Relaxed structures: P63/mmc BN(0001) on Cmce Bi2TeO6(111)

12 cells of BN(0001) on 1 of Bi2TeO6(111), with [1-210] along [10-1]; the film is strained by +3.5% and −4.6% in the plane and +0.4% along its normal. The learned potential PET-MAD placed the film on the substrate, for up to three pairs of terminations. DFT then relaxed up to 6 Å on each side of the interface, with the rest of the substrate held and the rest of the film rigid, and the same atoms of each slab alone.

The strained slab of P63/mmc BN(0001) alone (72 B and 72 N atoms), relaxed in r2SCAN+rVV10:
144
Lattice="7.591 0 0 -1.8938 8.4611 0 0 0 30.24" pbc="T T F"
B 1.299 0.244 6.827
B 3.83 0.243 6.828
B 6.36 0.243 6.827
N 1.426 1.661 6.83
N 3.957 1.661 6.83
N 6.487 1.661 6.83
B 0.193 2.358 6.831
B 2.724 2.359 6.83
B 5.254 2.359 6.83
N 0.32 3.776 6.832
N 2.85 3.776 6.832
N 5.381 3.776 6.832
B -0.913 4.473 6.83
B 1.617 4.474 6.829
B 4.148 4.474 6.83
N -0.786 5.891 6.83
N 1.745 5.891 6.83
N 4.275 5.892 6.83
B 0.511 6.589 6.828
B 3.041 6.59 6.828
B 5.572 6.59 6.828
N 0.639 8.007 6.828
N 3.169 8.007 6.828
N 5.699 8.007 6.829
N 1.212 0.22 10.159
N 3.742 0.22 10.159
N 6.272 0.22 10.159
B 1.339 1.638 10.16
B 3.87 1.638 10.16
B 6.4 1.638 10.16
N 0.105 2.335 10.16
N 2.636 2.335 10.16
N 5.166 2.336 10.16
B 0.233 3.753 10.161
B 2.763 3.753 10.16
B 5.294 3.753 10.16
N 1.529 4.451 10.16
N 4.06 4.451 10.16
N 6.59 4.451 10.16
B -0.873 5.869 10.16
B 1.657 5.868 10.16
B 4.188 5.868 10.16
N 0.424 6.566 10.159
N 2.954 6.566 10.159
N 5.484 6.566 10.159
B 0.552 7.984 10.16
B 3.082 7.984 10.16
B 5.612 7.984 10.16
B 1.234 0.228 13.499
B 3.765 0.228 13.499
B 6.295 0.228 13.499
N 1.362 1.646 13.499
N 3.892 1.646 13.499
N 6.423 1.646 13.499
B 0.128 2.343 13.499
B 2.659 2.343 13.499
B 5.189 2.343 13.499
N 0.256 3.761 13.499
N 2.786 3.761 13.499
N 5.317 3.761 13.499
B -0.978 4.459 13.499
B 1.553 4.459 13.499
B 4.083 4.459 13.499
N -0.85 5.876 13.499
N 1.68 5.876 13.499
N 4.21 5.876 13.499
B 0.446 6.574 13.499
B 2.977 6.574 13.499
B 5.507 6.574 13.499
N 0.574 7.991 13.499
N 3.104 7.991 13.499
N 5.635 7.991 13.499
N 1.229 0.226 16.743
N 3.759 0.226 16.743
N 6.289 0.226 16.743
B 1.356 1.644 16.744
B 3.887 1.644 16.744
B 6.417 1.644 16.744
N 0.123 2.342 16.743
N 2.653 2.342 16.743
N 5.183 2.342 16.743
B 0.25 3.759 16.744
B 2.781 3.759 16.744
B 5.311 3.759 16.744
N -0.984 4.457 16.743
N 1.547 4.457 16.743
N 4.077 4.457 16.743
B -0.856 5.874 16.744
B 1.675 5.874 16.744
B 4.205 5.874 16.744
N 0.441 6.572 16.743
N 2.971 6.572 16.743
N 5.502 6.572 16.743
B 0.569 7.99 16.744
B 3.099 7.99 16.744
B 5.629 7.99 16.744
B 1.267 0.239 20.085
B 3.797 0.239 20.085
B 6.327 0.239 20.085
N 1.395 1.657 20.085
N 3.925 1.657 20.085
N 6.455 1.657 20.085
B 0.161 2.354 20.085
B 2.691 2.354 20.085
B 5.221 2.354 20.085
N 0.289 3.772 20.085
N 2.819 3.772 20.085
N 5.349 3.772 20.085
B -0.945 4.47 20.085
B 1.585 4.47 20.085
B 4.115 4.47 20.085
N -0.817 5.887 20.085
N 1.713 5.887 20.085
N 4.243 5.887 20.085
B 0.479 6.585 20.085
B 3.009 6.585 20.085
B 5.54 6.585 20.085
N 0.607 8.003 20.085
N 3.137 8.003 20.085
N 5.667 8.003 20.085
N 1.197 0.227 23.412
N 3.727 0.227 23.412
N 6.258 0.227 23.412
B 1.325 1.644 23.413
B 3.855 1.644 23.413
B 6.385 1.644 23.413
N 0.091 2.342 23.412
N 2.622 2.342 23.412
N 5.152 2.342 23.412
B 0.218 3.759 23.413
B 2.749 3.759 23.413
B 5.279 3.759 23.413
N 1.515 4.457 23.412
N 4.046 4.457 23.412
N 6.576 4.457 23.412
B -0.888 5.874 23.413
B 1.643 5.874 23.413
B 4.173 5.874 23.413
N 0.409 6.572 23.412
N 2.94 6.572 23.412
N 5.47 6.572 23.412
B 0.537 7.99 23.413
B 3.067 7.99 23.413
B 5.597 7.99 23.413
